Relaxed structures: Fm-3m Ag(100) on I4/mcm Hf2Si(001)

5 cells of Ag(100) on 1 of Hf2Si(001), with [031] along [100]; the film is strained by +1.3% and +1.3% in the plane and −1.8% along its normal. The learned potential PET-MAD placed the film on the substrate, for up to three pairs of terminations. DFT then relaxed up to 6 Å on each side of the interface, with the rest of the substrate held and the rest of the film rigid, and the same atoms of each slab alone.

The interface (Ag30Hf20Si10), relaxed in r2SCAN+rVV10:
60
Lattice="6.5379 0 0 0 6.5379 0 0 0 38.4" pbc="T T F"
Si 6.536 0.005 7.393
Si 3.271 3.27 7.392
Hf 2.174 1.095 8.531
Hf 5.445 2.179 8.537
Hf 1.094 4.365 8.528
Hf 4.362 5.445 8.53
Si 0.001 0 9.842
Si 3.267 3.271 9.842
Hf 4.286 1.019 11.114
Hf 1.018 2.25 11.116
Hf 5.519 4.287 11.115
Hf 2.249 5.52 11.117
Si 0 0 12.427
Si 3.269 3.269 12.427
Hf 2.246 1.023 13.716
Hf 5.515 2.246 13.716
Hf 1.023 4.292 13.716
Hf 4.292 5.515 13.716
Si 0 0 15.012
Si 3.269 3.269 15.002
Hf 4.294 1.024 16.321
Hf 1.024 2.244 16.321
Hf 5.513 4.293 16.321
Hf 2.244 5.513 16.321
Si 0 0 17.616
Si 3.269 3.268 17.585
Hf 2.244 1.062 18.832
Hf 5.475 2.243 18.832
Hf 1.062 4.293 18.831
Hf 4.294 5.475 18.832
Ag 3.267 3.269 20.811
Ag 4.535 0.672 21.107
Ag 0.672 1.996 21.107
Ag 5.863 4.536 21.107
Ag 1.995 5.864 21.108
Ag 6.534 6.536 23.04
Ag 2.611 1.337 23.086
Ag 5.196 2.611 23.085
Ag 1.336 3.921 23.085
Ag 3.921 5.196 23.084
Ag 4.577 0.642 25.056
Ag 0.642 1.956 25.056
Ag 3.266 3.267 25.091
Ag 5.891 4.577 25.055
Ag 1.955 5.891 25.055
Ag 2.612 1.305 27.057
Ag 5.227 2.613 27.057
Ag 1.305 3.92 27.057
Ag 3.92 5.228 27.057
Ag 6.535 6.535 27.057
Ag 4.57 0.649 29.072
Ag 0.647 1.957 29.072
Ag 3.262 3.264 29.072
Ag 5.877 4.572 29.072
Ag 1.955 5.88 29.072
Ag 2.607 1.304 31.039
Ag 5.222 2.612 31.039
Ag 1.299 3.92 31.039
Ag 3.914 5.227 31.039
Ag 6.53 6.535 31.039

The strained slab of Fm-3m Ag(100) alone (Ag30), relaxed in r2SCAN+rVV10:
30
Lattice="6.5379 0 0 0 6.5379 0 0 0 23.04" pbc="T T F"
Ag 4.569 0.651 6.535
Ag 0.646 1.958 6.535
Ag 3.261 3.266 6.535
Ag 5.876 4.574 6.535
Ag 1.953 5.881 6.535
Ag 2.609 1.304 8.503
Ag 5.224 2.611 8.503
Ag 1.301 3.919 8.503
Ag 3.916 5.226 8.503
Ag 6.531 6.534 8.503
Ag 4.572 0.649 10.517
Ag 0.649 1.957 10.517
Ag 3.264 3.264 10.517
Ag 5.879 4.572 10.517
Ag 1.957 5.879 10.517
Ag 2.612 1.304 12.523
Ag 5.228 2.611 12.523
Ag 1.305 3.919 12.523
Ag 3.92 5.226 12.523
Ag 6.535 6.534 12.523
Ag 4.57 0.648 14.538
Ag 0.647 1.955 14.538
Ag 3.262 3.263 14.538
Ag 5.877 4.571 14.538
Ag 1.955 5.878 14.538
Ag 2.607 1.303 16.505
Ag 5.222 2.611 16.505
Ag 1.299 3.918 16.505
Ag 3.914 5.226 16.505
Ag 6.53 6.533 16.505

The interface (Ag30Hf20Si10), relaxed in r2SCAN+rVV10:
60
Lattice="6.5379 0 0 0 6.5379 0 0 0 38.4" pbc="T T F"
Si 3.275 3.272 7.337
Hf 2.204 1.096 8.549
Hf 1.098 4.335 8.548
Hf 5.445 2.21 8.556
Hf 4.327 5.446 8.554
Si 0.001 0 9.747
Si 3.268 3.27 9.809
Hf 4.293 1.018 11.049
Hf 1.019 2.244 11.052
Hf 5.521 4.294 11.051
Hf 2.244 5.521 11.054
Si 0.001 0 12.348
Si 3.271 3.269 12.381
Hf 2.246 1.023 13.654
Hf 5.515 2.246 13.654
Hf 1.023 4.292 13.654
Hf 4.292 5.515 13.654
Si 0 0 14.941
Si 3.269 3.269 14.924
Hf 4.289 1.029 16.25
Hf 1.029 2.249 16.25
Hf 5.509 4.289 16.25
Hf 2.249 5.509 16.25
Si 0 0 17.479
Si 3.269 3.269 17.541
Hf 2.169 1.005 18.782
Hf 5.533 2.169 18.782
Hf 1.005 4.369 18.782
Hf 4.369 5.533 18.782
Si 3.269 3.269 19.94
Ag 0.001 0 20.768
Ag 4.009 1.17 21.146
Ag 1.17 2.53 21.146
Ag 5.367 4.009 21.146
Ag 2.53 5.368 21.146
Ag 1.936 0.661 23.137
Ag 5.878 1.936 23.138
Ag 3.269 3.269 23.071
Ag 0.66 4.603 23.137
Ag 4.602 5.878 23.138
Ag 0 0.001 25.134
Ag 3.916 1.314 25.102
Ag 1.313 2.622 25.102
Ag 5.224 3.917 25.102
Ag 2.621 5.225 25.102
Ag 1.961 0.654 27.097
Ag 5.884 1.962 27.097
Ag 3.269 3.27 27.097
Ag 0.654 4.577 27.097
Ag 4.576 5.885 27.097
Ag 6.534 0.003 29.112
Ag 3.919 1.31 29.112
Ag 1.304 2.618 29.112
Ag 5.226 3.925 29.112
Ag 2.611 5.233 29.112
Ag 1.956 0.655 31.079
Ag 5.878 1.963 31.079
Ag 3.263 3.27 31.079
Ag 0.648 4.578 31.079
Ag 4.571 5.885 31.079

The interface (Ag30Hf20Si10), relaxed in r2SCAN+rVV10:
60
Lattice="6.5379 0 0 0 6.5379 0 0 0 36" pbc="T T F"
Hf 4.332 1.062 6.541
Hf 1.061 2.208 6.545
Hf 5.475 4.332 6.545
Hf 2.209 5.481 6.547
Si 6.537 0 7.764
Si 3.27 3.268 7.764
Hf 2.243 1.027 9.02
Hf 5.511 2.243 9.022
Hf 1.025 4.297 9.019
Hf 4.296 5.51 9.021
Si 0.002 0 10.329
Si 3.27 3.268 10.33
Hf 4.292 1.023 11.629
Hf 1.023 2.246 11.629
Hf 5.515 4.292 11.629
Hf 2.246 5.515 11.629
Si 0.001 0.001 12.897
Si 3.27 3.269 12.904
Hf 2.249 1.031 14.224
Hf 5.512 2.249 14.223
Hf 1.032 4.292 14.224
Hf 4.292 5.511 14.223
Si 0.003 0.002 15.447
Si 3.27 3.272 15.508
Hf 5.506 4.312 16.749
Hf 4.319 1.044 16.756
Hf 1.041 2.223 16.765
Hf 2.23 5.509 16.757
Si 6.536 6.531 17.848
Si 3.275 3.283 18.035
Ag 2.448 1.133 19.225
Ag 5.43 2.431 19.216
Ag 1.122 4.146 19.217
Ag 4.161 5.44 19.21
Ag 0.041 0.044 20.193
Ag 3.301 3.287 21.169
Ag 4.418 0.796 21.509
Ag 0.798 2.201 21.505
Ag 5.778 4.433 21.505
Ag 2.185 5.776 21.5
Ag 0.032 0.038 23.365
Ag 2.602 1.361 23.507
Ag 5.238 2.613 23.509
Ag 1.351 3.999 23.515
Ag 3.988 5.248 23.518
Ag 4.604 0.691 25.478
Ag 0.681 1.998 25.478
Ag 3.296 3.306 25.478
Ag 5.912 4.614 25.478
Ag 1.989 5.921 25.478
Ag 0.024 0.035 27.493
Ag 2.639 1.343 27.493
Ag 5.254 2.65 27.493
Ag 1.331 3.958 27.493
Ag 3.946 5.266 27.493
Ag 4.599 0.69 29.46
Ag 0.676 1.998 29.46
Ag 3.291 3.306 29.46
Ag 5.906 4.613 29.46
Ag 1.984 5.921 29.46
